Relaxed structures: WSe2 on HfSe2

In the stack, the two sheets are strained by up to about 3% to share a cell.

The stack (Hf3Se14W4), relaxed in r2SCAN+rVV10:
21
Lattice="6.5545 0 0 -3.2772 5.6763 0 0 0 23.962" pbc="T T F"
Se -1.093 1.892 7.015
Se 2.184 3.785 7.015
Se -1.093 5.675 7.014
Hf 0 0 8.559
Hf 3.277 1.892 8.556
Hf -0.001 3.785 8.558
Se 4.366 0.002 10.102
Se 1.096 1.891 10.097
Se 4.368 3.783 10.104
Se 0.306 2.064 13.622
Se 3.587 2.061 13.613
Se -1.325 4.903 13.615
Se 1.952 4.897 13.617
W 0.311 0.169 15.295
W 3.589 0.17 15.294
W -1.331 3.009 15.295
W 1.949 3.006 15.295
Se 0.31 2.062 16.973
Se 3.587 2.062 16.972
Se -1.328 4.901 16.972
Se 1.949 4.9 16.972
